Relaxed structures from a DFT study of these cases:
- an In vacancy with added H near the interface of amorphous Al2O3 on amorphous In3GaZn2O8
- an In vacancy near the interface of amorphous Al2O3 on amorphous In3GaZn2O8

They can include metastable forms and reference structures, such as a clean host or a free molecule. Learned potentials proposed many of the starting structures, and made any amorphous part.

A periodic cell (Al52Ga10HIn29O158Zn20), relaxed in HSE06:
270
Lattice="11 0 0 0 11 0 0 0 26.1985" pbc="T T T"
O 0.353 10.109 0.211
In 8.303 3.521 0.307
O 7.515 9.453 0.256
In 2.573 3.769 0.645
O 5.561 7.146 0.625
Zn 6.885 0.204 0.832
Zn 3.565 0.383 0.782
O 9.258 5.176 1.029
Ga 5.743 5.261 1.057
In 3.493 7.482 1.104
In 9.378 9.144 1.084
O 5.964 3.194 1.154
O 1.34 7.747 1.157
O 3.867 5.226 1.436
In 0.104 6.054 1.403
Zn 0.052 2.461 1.591
O 9.175 2.295 1.707
O 3.275 9.712 1.763
O 3.297 2.067 1.954
Zn 1.334 9.743 1.953
O 1.052 3.994 2.296
O 9.452 7.523 2.399
O 5.851 0.178 2.475
O 0.867 0.836 2.582
O 8.841 10.556 2.56
Zn 8.464 5.755 2.699
In 5.345 2.175 2.816
O 6.526 5.658 2.783
O 3.922 7.298 3.166
Zn 4.093 5.2 3.43
Ga 10.315 0.137 3.479
Ga 2.335 1.574 3.508
Zn 8.847 2.767 3.515
O 0.574 6.536 3.613
O 0.233 9.484 3.635
In 4.24 9.488 3.607
O 7.15 2.017 4.012
O 9.427 4.535 4.039
Ga 10.209 7.767 4.088
O 4.725 3.555 4.242
O 6.129 8.977 4.189
In 7.235 10.747 4.157
O 3.529 0.397 4.337
In 0.643 4.47 4.322
Zn 2.32 7.138 4.311
In 6.392 6.944 4.55
O 10.05 1.546 4.588
O 1.771 2.611 4.934
O 2.65 5.297 4.853
O 8.52 7.168 4.971
O 2.891 8.76 5.238
Zn 1.137 9.549 5.406
O 8.842 10.226 5.523
In 6.3 2.963 5.67
O 6.835 5.077 5.8
O 10.815 8.138 5.887
O 6.345 0.513 6.045
In 8.959 5.061 6.046
Zn 4.327 0.533 6.104
In 3.133 3.912 6.233
O 5.042 7.029 6.164
O 0.105 4.917 6.305
In 9.164 1.086 6.414
Zn 1.155 1.648 6.578
O 4.528 2.418 6.673
In 8.851 8.445 6.745
O 8.111 2.993 6.778
O 1.167 10.715 6.906
Zn 0.37 6.642 7.092
In 3.822 8.31 7.145
Zn 5.78 5.701 7.328
O 10.552 2.072 7.545
O 9.334 6.486 7.627
O 4.304 10.309 7.701
O 2.142 2.864 7.811
O 1.771 7.837 7.92
O 7.172 8.774 7.858
In 6.446 10.761 8.032
O 4.191 4.771 8.085
Ga 0.996 9.548 8.287
O 8.42 0.497 8.354
In 4.093 2.674 8.749
In 8.047 2.56 8.838
O 10.244 9.265 8.863
O 6.075 1.857 9.004
In 0.41 3.07 9.119
O 6.559 5.9 9.123
Zn 8.605 5.671 9.218
O 4.314 7.892 9.255
O 9.393 3.932 9.647
In 6.565 8.013 9.72
O 1.931 9.748 9.895
Zn 2.326 7.618 9.962
In 4.058 10.127 10.002
In 9.409 0.048 10.127
O 3.452 1.201 10.105
In 4.652 5.575 10.085
O 6.14 10.05 10.117
O 10.96 1.36 10.325
O 1.829 3.832 10.445
O 8.553 7.25 10.407
Ga 10.162 8.134 10.373
O 0.515 6.958 10.551
Zn 1.651 0.562 10.725
O 4.657 3.543 10.721
O 8.065 1.63 10.878
Zn 6.029 1.924 10.992
O 3.101 6.319 11.263
O 9.9 9.594 11.532
Ga 3.083 2.89 11.556
O 6.063 6.775 11.612
In 1.233 5.386 11.772
In 9.238 2.862 11.993
Zn 8.009 6.371 12.107
O 3.807 9.861 12.13
O 2.139 1.522 12.355
O 10.862 3.94 12.443
O 8.034 4.535 12.555
O 5.377 1.573 12.757
O 5.55 7.15 12.922
O 3.126 4.197 12.988
Zn 5.202 10.693 13.058
Zn 3.865 6.098 13.201
O 8.481 7.851 13.279
Ga 9.873 9.083 13.329
O 10.078 1.401 13.358
O 0.559 8.419 13.614
In 2.48 9.369 13.605
Ga 0.899 1.449 13.674
H 2.8 3.854 13.832
O 0.887 5.675 13.897
Al 10.992 4.227 14.177
O 2.892 7.419 14.165
Ga 5.882 2.411 14.296
Al 7.726 4.335 14.284
O 7.747 2.504 14.393
O 5.843 4.243 14.434
In 6.904 8.164 14.528
O 1.414 10.928 14.531
O 6.231 10.18 14.563
O 1.01 2.925 14.772
Al 0.968 7.133 14.831
O 9.447 10.015 14.859
O 9.48 4.551 14.998
In 9.126 1.113 15.239
O 7.422 5.862 15.283
O 10.261 7.29 15.675
O 3.067 9.331 15.733
O 5.236 1.548 15.838
O 3.888 5.702 15.832
Al 5.632 5.479 15.857
O 5.521 7.471 15.909
Al 9.056 6.042 16.004
Al 3.521 7.531 15.973
Al 9.752 8.923 16.243
Al 1.808 10.462 16.249
Al 6.098 10.957 16.168
O 1.794 6.812 16.364
O 2.932 3.424 16.461
O 8.062 8.352 16.539
Al 1.229 2.626 16.592
O 7.727 0.429 16.708
O 10.35 2.075 16.675
Al 2.388 5.125 16.704
O 1.978 1.063 16.897
O 0.276 9.668 16.927
Al 4.496 2.816 16.965
O 5.719 4.136 17.135
O 0.583 4.282 17.097
O 5.498 9.745 17.304
Al 9.759 3.574 17.454
O 8.911 5.162 17.519
Al 6.516 8.082 17.451
O 8 2.913 17.832
O 3.822 7.719 17.879
Al 7.218 4.553 18.084
O 6.686 6.353 18.052
O 2.588 10.211 18.239
Al 7.857 1.234 18.299
Al 4.101 9.373 18.317
O 4.199 1.927 18.433
O 2.522 5.263 18.477
Al 2.508 1.071 18.71
Al 0.813 9.575 18.664
O 1.391 2.532 18.796
Al 2.667 6.927 18.943
Al 1.074 4.354 19.081
O 6.449 0.575 19.165
O 10.162 3.467 19.243
O 1.299 7.972 19.197
O 6.798 8.54 19.211
O 9.293 0.858 19.307
O 10.131 9.065 19.284
Al 10.855 1.824 19.539
O 0.001 5.721 19.514
O 0.756 0.173 19.558
Al 7.208 6.83 19.716
O 7.491 4.702 19.896
Al 10.642 7.42 19.946
Al 5.044 1.509 19.956
Al 9.393 5.021 20.028
O 8.905 6.8 20.114
O 4.521 9.367 20.126
Al 9.459 10.346 20.243
Al 6.369 9.979 20.263
O 3.32 0.866 20.414
O 3.425 6.775 20.536
O 5.86 2.832 20.947
O 1.834 4.288 20.894
O 5.927 6.397 20.897
O 7.953 10.206 21.064
O 0.425 1.885 21.275
Al 6.122 4.642 21.296
Al 4.807 7.766 21.273
Al 0.933 0.173 21.445
O 5.546 0.361 21.4
Al 3.771 10.462 21.486
Al 2.934 5.483 21.62
O 2.056 9.817 21.57
O 9.774 4.636 21.726
O 0.142 7.424 21.652
O 10.383 10.409 21.733
O 6.149 8.783 21.95
Al 1.368 3.08 22.08
O 4.347 4.568 22.214
Al 6.42 1.705 22.264
Al 1.688 8.139 22.395
Al 0.126 5.754 22.562
O 3.62 8.273 22.576
Al 7.547 9.527 22.633
O 8.107 2.179 22.707
O 7.149 4.787 22.834
O 1.91 6.304 22.793
Al 8.724 3.913 22.939
O 2.754 2.388 22.996
O 0.678 4.048 23.324
O 3.948 10.895 23.31
Al 10.448 9.986 23.426
O 0.973 0.407 23.452
Al 4.115 3.391 23.516
O 8.971 8.882 23.462
O 7.019 0.001 23.622
O 5.552 2.354 23.693
Al 2.614 0.847 23.877
O 10.038 5.965 23.926
O 0.734 8.8 23.874
O 5.004 6.423 24.108
Al 8.348 1.242 24.234
Al 6.546 5.732 24.231
Al 4.112 7.874 24.204
Al 9.272 7.395 24.448
Al 5.366 10.763 24.364
O 9.781 0.276 24.569
O 9.302 3.469 24.578
O 7.559 7.088 24.827
O 5.351 9.063 24.817
Al 0.019 3.959 24.928
Al 0.48 0.652 25.345
O 3.995 3.387 25.302
O 2.802 8.046 25.358
O 2.308 0.69 25.562
Al 5.66 2.57 25.606
O 6.586 4.597 25.593
Al 0.999 8.438 25.637
O 7.426 1.762 25.656
O 5.157 0.738 25.841
O 0.368 2.379 25.827
Al 6.525 8.173 25.804
O 10.228 7.844 25.852
O 1.03 4.96 25.994

A periodic cell (Al52Ga10HIn29O158Zn20), relaxed in HSE06:
270
Lattice="11 0 0 0 11 0 0 0 26.1985" pbc="T T T"
O 7.525 9.474 0.239
O 0.324 10.061 0.202
In 8.249 3.537 0.378
O 5.532 7.175 0.621
In 2.57 3.762 0.664
Zn 6.947 0.242 0.829
Zn 3.591 0.362 0.782
O 9.225 5.185 1.038
Ga 5.728 5.29 1.062
In 3.463 7.479 1.106
O 1.309 7.714 1.141
In 9.376 9.109 1.063
O 5.967 3.209 1.154
O 3.853 5.234 1.427
In 0.089 6.016 1.416
Zn 0.048 2.424 1.622
O 9.173 2.284 1.713
O 3.257 9.693 1.755
O 3.282 2.059 1.934
Zn 1.319 9.723 1.954
O 1.029 3.991 2.284
O 5.861 0.183 2.437
O 9.44 7.511 2.387
O 8.832 10.543 2.532
O 0.856 0.801 2.581
Zn 8.45 5.756 2.731
In 5.334 2.169 2.811
O 6.51 5.672 2.778
O 3.887 7.285 3.163
Zn 4.081 5.207 3.435
Ga 10.291 0.099 3.489
Ga 2.327 1.554 3.495
Zn 8.844 2.746 3.533
O 0.545 6.516 3.61
O 0.213 9.452 3.621
In 4.218 9.463 3.602
O 7.133 2.021 3.993
O 9.412 4.52 4.045
Ga 10.178 7.749 4.091
In 7.222 10.736 4.143
O 4.719 3.562 4.221
O 6.108 8.966 4.178
O 3.556 0.399 4.289
In 0.628 4.455 4.33
Zn 2.287 7.122 4.316
O 10.038 1.517 4.588
In 6.379 6.933 4.57
O 2.625 5.282 4.845
O 1.751 2.597 4.904
O 8.496 7.152 4.96
O 2.855 8.761 5.213
Zn 1.095 9.523 5.405
O 8.843 10.188 5.491
In 6.296 2.963 5.666
O 6.819 5.077 5.832
O 10.777 8.11 5.886
O 6.386 0.509 6.025
Zn 4.355 0.534 6.054
In 8.942 5.014 6.071
In 3.131 3.902 6.225
O 5.009 7 6.152
O 0.085 4.901 6.308
In 9.153 1.042 6.419
Zn 1.113 1.648 6.558
O 4.525 2.401 6.634
O 8.105 2.976 6.761
In 8.819 8.421 6.761
O 1.038 10.712 6.876
Zn 0.336 6.62 7.095
In 3.815 8.328 7.108
Zn 5.764 5.715 7.37
O 10.512 2.114 7.526
O 9.283 6.45 7.641
O 4.306 10.325 7.605
O 2.129 2.834 7.762
O 1.725 7.835 7.874
O 7.145 8.754 7.879
O 4.186 4.717 8.047
In 6.429 10.751 8.027
Ga 0.92 9.539 8.26
O 8.427 0.457 8.35
In 4.064 2.597 8.719
In 8.054 2.525 8.823
O 6.08 1.823 8.94
O 10.185 9.231 8.88
In 0.407 3.072 9.105
O 6.463 5.895 9.227
O 4.332 8.006 9.168
Zn 8.556 5.666 9.264
O 9.346 3.921 9.669
In 6.512 8.032 9.764
O 1.853 9.717 9.845
Zn 2.251 7.61 9.873
In 4.005 10.062 9.94
O 3.429 1.084 9.973
In 4.543 5.445 10.068
O 6.111 10.109 10.148
In 9.408 0.029 10.155
O 10.956 1.344 10.288
O 1.825 3.845 10.368
O 8.539 7.239 10.432
Ga 10.156 8.098 10.394
O 0.497 6.946 10.637
Zn 1.658 0.542 10.667
O 4.629 3.424 10.695
O 8.086 1.613 10.862
Zn 5.998 1.723 10.908
O 3.105 6.409 11.066
Ga 3.014 2.947 11.583
O 9.925 9.559 11.582
In 1.407 5.407 11.849
O 6.19 7.24 11.802
In 9.245 2.939 11.909
O 3.693 9.841 12.057
Zn 8.029 6.437 12.172
O 2.129 1.495 12.286
O 10.864 4.002 12.409
O 8.001 4.573 12.568
O 5.48 1.275 12.666
O 5.873 8.187 12.842
Zn 5.387 10.33 12.824
O 2.896 4.23 12.875
O 10.068 1.423 13.319
Ga 9.976 9.062 13.359
H 4.413 7.598 13.479
O 8.713 7.701 13.496
Ga 0.908 1.452 13.613
In 2.51 9.304 13.576
O 0.647 8.359 13.783
O 0.844 5.698 14
O 3.606 7.356 13.993
Al 10.984 4.209 14.141
Zn 4.039 5.054 14.056
Ga 5.876 2.208 14.155
O 5.725 4.051 14.195
Al 7.583 4.281 14.259
O 7.709 2.478 14.437
O 1.406 10.909 14.474
In 7.099 8.354 14.611
O 6.268 10.263 14.597
O 0.937 2.88 14.771
O 9.469 9.991 14.874
O 9.452 4.514 14.995
Al 0.706 7.07 14.996
In 9.15 1.133 15.203
O 7.324 5.758 15.363
O 3.046 9.29 15.653
O 5.242 1.565 15.822
O 10.183 7.254 15.906
Al 3.663 7.586 15.916
O 4.076 5.722 15.963
Al 9.004 5.929 15.998
O 5.615 7.637 15.992
Al 6.109 0.019 16.176
O 1.951 6.823 16.177
Al 1.821 10.481 16.179
Al 9.753 8.977 16.33
O 2.97 3.468 16.406
Al 5.797 5.807 16.423
Al 1.252 2.628 16.537
O 8.062 8.501 16.627
O 7.763 0.421 16.71
O 10.382 2.041 16.701
Al 2.414 5.138 16.699
O 2.033 1.078 16.851
Al 4.535 2.833 16.92
O 0.314 9.685 16.914
O 0.616 4.301 17.07
O 5.771 4.127 17.207
Al 9.797 3.544 17.438
O 5.487 9.845 17.36
Al 6.535 8.272 17.499
O 8.89 5.114 17.552
O 8.056 2.849 17.863
O 3.844 7.749 17.876
O 6.63 6.38 17.979
Al 7.271 4.408 18.14
O 2.607 10.232 18.209
Al 7.9 1.179 18.307
O 4.239 1.96 18.409
Al 4.104 9.403 18.356
O 2.53 5.306 18.456
Al 0.849 9.609 18.648
Al 2.555 1.101 18.674
O 1.429 2.545 18.775
Al 2.698 6.956 18.96
Al 1.091 4.361 19.068
O 6.48 0.577 19.179
O 10.209 3.474 19.22
O 1.318 7.992 19.16
O 6.794 8.537 19.249
O 10.147 9.083 19.243
O 9.33 0.846 19.317
Al 10.891 1.822 19.521
O 0.024 5.747 19.456
O 0.787 0.183 19.552
Al 7.197 6.803 19.696
O 7.487 4.741 19.887
Al 10.653 7.436 19.902
Al 5.078 1.538 19.951
Al 9.424 5.039 19.966
O 8.909 6.81 20.027
O 4.523 9.374 20.146
Al 9.475 10.338 20.246
Al 6.37 10 20.3
O 3.351 0.889 20.38
O 3.419 6.787 20.556
O 1.825 4.307 20.895
O 5.916 6.404 20.881
O 5.883 2.851 20.959
O 7.969 10.207 21.066
O 0.44 1.89 21.261
Al 6.109 4.651 21.333
Al 4.809 7.781 21.306
Al 0.943 0.18 21.448
O 5.559 0.386 21.391
Al 3.785 10.507 21.477
O 9.81 4.645 21.645
Al 2.917 5.499 21.642
O 0.133 7.438 21.617
O 2.076 9.832 21.556
O 10.403 10.396 21.724
O 6.148 8.811 21.968
Al 1.347 3.097 22.082
O 4.334 4.583 22.222
Al 6.473 1.711 22.299
Al 1.679 8.156 22.39
Al 0.081 5.765 22.524
O 3.599 8.265 22.588
O 8.133 2.301 22.698
Al 7.536 9.591 22.657
O 7.151 4.859 22.843
O 1.856 6.303 22.799
O 2.731 2.412 23.013
Al 8.79 4.1 22.986
O 0.612 4.044 23.329
O 3.96 10.924 23.291
O 0.984 0.407 23.435
Al 10.43 10.003 23.425
Al 4.108 3.4 23.524
O 8.952 8.91 23.469
O 7.012 0.094 23.576
O 5.553 2.389 23.693
O 9.789 5.903 23.766
Al 2.618 0.851 23.877
O 0.715 8.801 23.858
O 4.971 6.444 24.097
Al 6.514 5.768 24.245
Al 4.103 7.908 24.219
Al 8.487 1.48 24.255
Al 9.209 7.391 24.413
Al 5.386 10.811 24.35
O 9.798 0.32 24.557
O 9.316 3.37 24.604
O 7.513 7.127 24.838
O 5.342 9.105 24.813
Al 0.054 3.823 24.961
O 3.981 3.391 25.307
Al 0.501 0.594 25.354
O 2.78 8.049 25.355
O 2.32 0.61 25.553
Al 5.654 2.581 25.605
O 6.572 4.631 25.598
Al 0.978 8.406 25.623
O 7.431 1.797 25.657
O 5.16 0.765 25.832
O 10.219 7.781 25.794
Al 6.501 8.215 25.82
O 0.415 2.307 25.859
O 0.994 4.917 25.978

A periodic cell (Al52Ga10HIn29O158Zn20, charge -1, net moment 1 μB), relaxed in HSE06:
270
Lattice="11 0 0 0 11 0 0 0 26.1985" pbc="T T T"
O 7.54 9.467 0.238
O 0.332 10.058 0.204
In 8.246 3.528 0.39
O 5.533 7.189 0.61
In 2.582 3.761 0.656
Zn 6.938 0.224 0.817
Zn 3.592 0.345 0.775
O 9.237 5.175 1.036
Ga 5.743 5.306 1.048
O 5.987 3.194 1.129
In 3.467 7.475 1.105
O 1.311 7.706 1.137
In 9.379 9.087 1.087
O 3.869 5.233 1.408
In 0.1 6.004 1.431
Zn 0.058 2.428 1.616
O 9.185 2.275 1.715
O 3.264 9.68 1.757
O 3.291 2.044 1.912
Zn 1.328 9.713 1.957
O 1.045 3.994 2.275
O 5.855 0.137 2.427
O 9.459 7.493 2.413
O 0.867 0.807 2.568
O 8.85 10.51 2.565
Zn 8.46 5.735 2.739
In 5.36 2.132 2.771
O 6.522 5.681 2.753
O 3.904 7.273 3.157
Zn 4.134 5.187 3.421
Ga 10.323 0.096 3.487
Ga 2.347 1.557 3.484
Zn 8.874 2.723 3.551
O 0.566 6.511 3.621
O 0.244 9.451 3.632
In 4.24 9.454 3.607
O 7.161 1.965 3.954
O 9.438 4.507 4.038
Ga 10.189 7.739 4.13
O 4.751 3.522 4.15
O 6.125 8.94 4.185
In 7.24 10.714 4.175
O 3.525 0.37 4.298
In 0.648 4.446 4.328
Zn 2.31 7.111 4.315
O 10.034 1.478 4.604
In 6.415 6.92 4.612
O 2.676 5.278 4.834
O 1.769 2.601 4.886
O 8.524 7.158 5.006
O 2.928 8.713 5.24
Zn 1.162 9.493 5.403
In 6.306 2.925 5.608
O 8.793 10.18 5.6
O 6.84 5.032 5.688
O 10.812 8.123 5.897
O 6.315 0.508 6
Zn 4.305 0.558 6.076
In 8.953 5.004 6.077
In 3.094 3.959 6.284
O 0.117 4.894 6.296
O 5.151 6.984 6.301
In 9.15 1.059 6.478
Zn 1.187 1.602 6.526
O 4.516 2.462 6.606
O 8.126 2.963 6.712
In 8.846 8.431 6.87
O 1.177 10.675 6.874
Zn 0.362 6.616 7.1
In 3.862 8.299 7.164
Zn 5.851 5.515 7.356
O 10.608 2.032 7.476
O 9.349 6.45 7.637
O 4.277 10.34 7.636
O 2.135 2.838 7.761
O 1.765 7.802 7.889
O 7.147 8.763 8.027
In 6.411 10.775 8.021
O 4.154 4.777 8.123
Ga 0.942 9.505 8.249
O 8.341 0.591 8.379
In 4.047 2.62 8.71
In 7.78 2.811 8.829
O 6.885 4.793 8.844
O 10.171 9.222 8.786
O 5.951 1.75 8.938
In 0.362 2.988 9.101
Zn 8.611 5.639 9.259
O 4.281 8.062 9.255
O 9.459 3.863 9.702
Zn 2.339 7.544 9.905
O 1.815 9.704 9.862
In 3.934 10.159 9.949
O 3.247 1.181 10.03
In 6.46 8.19 9.962
In 9.264 0.102 10.154
In 4.71 5.358 10.156
O 6.042 10.24 10.163
Ga 10.129 8.122 10.33
O 10.872 1.316 10.353
O 1.76 3.77 10.388
O 8.517 7.256 10.381
O 0.502 6.989 10.594
O 4.606 3.355 10.723
Zn 1.51 0.424 10.78
Zn 5.976 1.682 10.939
O 7.979 1.698 10.868
O 3.076 6.215 11.115
O 6.087 6.515 11.074
Ga 2.967 2.749 11.429
O 9.858 9.571 11.529
In 9.24 2.986 11.839
In 1.278 5.372 11.761
Zn 7.811 6.418 12.075
O 3.627 9.89 12.054
O 2.032 1.474 12.332
O 10.859 3.999 12.44
O 8.032 4.581 12.598
H 5.328 8.022 12.606
O 5.329 1.364 12.703
O 6.097 8.606 12.66
O 2.994 4.204 12.81
Zn 5.299 10.44 12.912
Ga 9.915 8.989 13.303
O 9.997 1.485 13.355
O 8.609 7.662 13.445
In 2.54 9.149 13.569
Ga 0.83 1.394 13.665
O 0.599 8.295 13.722
Zn 4.107 5.454 13.896
O 0.924 5.631 14.004
O 3.616 7.346 14.031
O 5.655 4.176 14.132
Ga 5.764 2.318 14.17
Al 10.979 4.187 14.172
Al 7.538 4.306 14.256
O 1.357 10.831 14.443
O 7.598 2.524 14.499
In 7.052 8.482 14.569
O 6.278 10.405 14.659
O 0.977 2.869 14.762
O 9.429 9.971 14.81
Al 0.72 7.032 14.965
O 9.472 4.498 15.052
In 9.055 1.147 15.197
O 7.317 5.726 15.401
O 3.034 9.295 15.668
O 10.176 7.248 15.85
O 5.196 1.638 15.854
Al 3.647 7.583 15.876
O 4.065 5.74 16.003
Al 8.992 5.939 16.002
O 5.636 7.662 15.974
Al 1.787 10.471 16.136
Al 6.078 0.105 16.23
O 1.909 6.831 16.214
Al 9.749 8.972 16.268
O 2.939 3.474 16.437
Al 5.782 5.83 16.425
Al 1.244 2.625 16.544
O 8.07 8.52 16.614
O 7.75 0.452 16.747
O 10.359 2.049 16.675
Al 2.421 5.156 16.693
O 2.008 1.059 16.839
O 0.289 9.684 16.901
Al 4.506 2.881 16.957
O 0.597 4.299 17.074
O 5.751 4.154 17.239
Al 9.793 3.568 17.404
O 5.477 9.878 17.374
Al 6.541 8.301 17.478
O 8.898 5.149 17.58
O 8.051 2.883 17.86
O 3.846 7.755 17.875
O 6.63 6.404 17.981
Al 7.268 4.443 18.135
O 2.595 10.238 18.239
Al 7.898 1.222 18.328
Al 4.091 9.405 18.345
O 4.215 1.971 18.427
O 2.518 5.308 18.459
Al 0.835 9.613 18.635
Al 2.539 1.093 18.668
O 1.418 2.542 18.764
Al 2.689 6.965 18.942
Al 1.073 4.367 19.046
O 6.472 0.611 19.186
O 10.205 3.486 19.206
O 1.308 7.999 19.157
O 6.795 8.562 19.239
O 9.319 0.872 19.335
O 10.143 9.094 19.256
O 0.765 0.189 19.549
Al 10.882 1.837 19.518
O 0.021 5.758 19.462
Al 7.192 6.83 19.688
O 7.479 4.751 19.89
Al 9.415 5.05 19.946
Al 10.647 7.448 19.901
Al 5.059 1.552 19.96
O 8.902 6.823 20.031
O 4.52 9.384 20.145
Al 9.473 10.354 20.245
Al 6.364 10.017 20.288
O 3.329 0.898 20.396
O 3.41 6.799 20.546
O 1.821 4.308 20.889
O 5.912 6.42 20.875
O 5.878 2.86 20.964
O 7.963 10.222 21.059
O 0.438 1.897 21.259
Al 6.116 4.663 21.319
Al 4.801 7.793 21.293
Al 0.941 0.186 21.434
O 5.548 0.394 21.391
Al 3.775 10.509 21.472
O 9.803 4.653 21.633
Al 2.913 5.504 21.625
O 0.125 7.446 21.619
O 2.067 9.832 21.555
O 10.397 10.412 21.727
O 6.145 8.817 21.966
Al 1.347 3.103 22.077
O 4.332 4.593 22.214
Al 6.477 1.713 22.294
Al 1.675 8.157 22.385
Al 0.076 5.768 22.51
O 3.596 8.267 22.587
Al 7.535 9.597 22.646
O 8.137 2.307 22.693
O 7.15 4.865 22.837
O 1.852 6.303 22.788
O 2.73 2.421 23.014
Al 8.791 4.108 22.979
O 0.603 4.046 23.323
O 3.954 10.925 23.287
O 0.984 0.41 23.434
Al 10.433 10.01 23.422
Al 4.112 3.408 23.514
O 8.953 8.918 23.462
O 7.01 0.097 23.565
O 5.556 2.392 23.687
O 9.788 5.908 23.759
Al 2.616 0.858 23.872
O 0.712 8.801 23.858
O 4.97 6.444 24.101
Al 6.517 5.775 24.239
Al 4.103 7.909 24.216
Al 8.502 1.495 24.252
Al 5.385 10.811 24.334
Al 9.213 7.399 24.407
O 9.801 0.324 24.558
O 9.315 3.371 24.6
O 7.515 7.136 24.825
O 5.345 9.109 24.804
Al 0.054 3.826 24.958
O 3.989 3.391 25.298
Al 0.504 0.592 25.355
O 2.781 8.052 25.353
O 2.324 0.611 25.549
O 7.436 1.791 25.648
Al 5.658 2.571 25.593
O 6.587 4.647 25.596
Al 0.976 8.405 25.624
O 5.163 0.757 25.822
O 10.215 7.785 25.794
Al 6.505 8.222 25.81
O 0.418 2.308 25.852
O 1.001 4.916 25.973
